Relaxed surfaces of ZnTeInSb (R3m)

Miller indices refer to the conventional cell with roughly a = 4.4 Å, c = 21.8 Å. A slab's termination, or an adsorbate's site, needn't be the most stable one. Unless it was free, the lattice is the bulk crystal's, which may come from another functional.

A (11-20) slab (7 In, 7 Sb, 7 Te and 7 Zn atoms), relaxed in r2SCAN+rVV10:
28
Lattice="7.7192 0 0 -2.5993 7.3101 0 0 0 27.7781" pbc="T T F"
Sb 2.498 6.571 6.69
Te -0.092 2.695 7.239
In 2.372 3.985 7.641
Zn 7.296 0.115 7.803
In 1.349 7.208 9.189
Sb 4.03 2.684 9.409
Zn -1.236 3.587 9.451
Te -1.355 6.291 9.516
In 2.637 3.607 11.649
Sb 2.624 6.389 11.574
Te -0.045 2.648 11.691
Zn 5.1 7.244 11.703
Sb 3.994 2.714 13.889
Zn -1.269 3.588 13.889
Te -1.383 6.296 13.889
In 1.308 7.248 13.889
Te -0.045 2.648 16.087
In 2.637 3.607 16.129
Zn 5.1 7.244 16.075
Sb 2.624 6.389 16.204
Zn -1.236 3.587 18.327
Te -1.355 6.291 18.262
Sb 4.03 2.684 18.369
In 1.349 7.208 18.589
Zn 7.296 0.115 19.975
In 2.372 3.985 20.137
Te -0.092 2.695 20.539
Sb 2.498 6.571 21.088

A (01-18) slab (7 In, 7 Sb, 7 Te and 7 Zn atoms), relaxed in r2SCAN+rVV10 with the first 12 atoms held:
28
Lattice="4.4794 0 0 0 12.6456 0 0 0 27.8805" pbc="T T F"
Te 0 10.938 11.632
In 2.24 3.103 11.729
Zn 2.24 9.398 11.69
Sb 0 4.724 11.786
Zn 0 6.225 13.921
Te 2.24 7.765 13.863
Sb 2.24 1.55 14.017
In 0 12.575 13.96
Te 0 4.592 16.095
Zn 2.24 3.051 16.152
In 2.24 9.402 16.192
Sb 0 11.022 16.248
Sb 0 11.477 6.868
Te 0 4.521 7.222
In 2.24 10.046 7.64
Zn 2.24 3.365 7.959
Zn 0 12.402 9.316
Te 2.24 1.31 9.536
In 0 6.303 9.468
Sb 2.24 7.957 9.49
Te 2.24 1.381 18.243
Zn 0 12.484 18.41
In 0 6.164 18.547
Sb 2.24 7.83 18.513
Zn 2.24 9.942 20.032
In 2.24 3.401 20.152
Te 0 11.184 20.682
Sb 0 4.746 21.033

A (10-14) slab (10 In, 10 Sb, 10 Te and 10 Zn atoms), relaxed in r2SCAN+rVV10 with the first 20 atoms held:
40
Lattice="8.9247 0 0 0 8.9588 0 0 0 30.1748" pbc="T T F"
Sb 4.513 2.24 11.872
Sb 4.513 6.719 11.872
Te 8.822 2.24 11.981
Te 8.822 6.719 11.981
In 4.465 0 13.493
Zn 8.888 0 13.521
In 4.465 4.479 13.493
Zn 8.888 4.479 13.521
Sb 6.761 0 15.033
Sb 6.761 4.479 15.033
Te 2.146 0 15.142
Te 2.146 4.479 15.142
Zn 2.211 2.24 16.682
In 6.713 2.24 16.654
Zn 2.211 6.719 16.682
In 6.713 6.719 16.654
Sb 0.085 2.24 18.195
Sb 0.085 6.719 18.195
Te 4.394 2.24 18.303
Te 4.394 6.719 18.303
In 0.02 0 8.444
Sb 1.923 4.48 8.418
Sb 2.652 0.001 8.519
Zn 4.426 4.48 8.603
Te 6.922 4.479 8.809
Te 6.357 0 8.952
In 2.224 2.33 10.237
In 2.224 6.63 10.237
Zn 6.664 2.358 10.422
Zn 6.664 6.601 10.422
In 0.185 0.001 19.859
Zn 4.32 0.001 19.857
In 0.186 4.479 19.858
Zn 4.321 4.478 19.855
Te 6.605 0.211 21.362
Te 6.605 4.268 21.361
Zn 6.572 6.719 21.39
Sb 2.378 4.909 21.64
Sb 2.376 8.528 21.641
In 2.406 2.239 21.772

A (01-15) slab (5 In, 5 Sb, 5 Te and 5 Zn atoms), relaxed in r2SCAN+rVV10 with the first 8 atoms held:
20
Lattice="4.4794 0 0 2.2397 9.7314 0 0 0 27.8281" pbc="T T F"
Sb 4.479 7.169 11.644
In 2.24 5.579 11.96
Te 4.479 0.874 12.969
Zn 4.479 9.12 13.378
Sb 2.24 4.592 14.543
In 4.479 3.001 14.859
Te 4.479 8.028 15.868
Zn 2.24 6.542 16.277
Te 4.479 5.938 7.35
Sb 4.479 0.15 8.293
Zn 2.24 4.998 8.293
In 4.479 8.317 9.02
Zn 4.479 1.73 10.319
Te 2.24 3.297 10.281
Sb 4.479 1.842 17.437
In 2.24 0.255 17.952
Zn 4.479 4.105 18.568
Te 2.24 5.495 18.805
In 2.24 7.853 20.412
Sb 4.479 9.418 20.756
